Relaxed crystal structures

CdGaSbTe (Pmn21), relaxed in HSE06:
{"group": "Pmn2_1", "cell": {"a": 4.432, "b": 9.033, "c": 6.376}, "sites": [["Ga", "2a", 0, 0.1096, 0], ["Sb", "2a", 0, 0.8839, 0.7342], ["Te", "2a", 0, 0.3657, 0.785], ["Cd", "2a", 0, 0.6419, 1.0071]]}

Cd3Te2Se (Cc), relaxed in HSE06:
{"group": "Cc", "cell": {"a": 7.859, "b": 13.625, "c": 7.852, "beta": 109.11}, "sites": [["Cd", "4a", 0, 0.0758, 0], ["Cd", "4a", 0.0042, 0.241, 0.5173], ["Cd", "4a", 0.0235, 0.4165, 0.0181], ["Te", "4a", 0.3834, 0.0845, 0.1365], ["Te", "4a", 0.3847, 0.2528, 0.6362], ["Se", "4a", 0.384, 0.4195, 0.137]]}
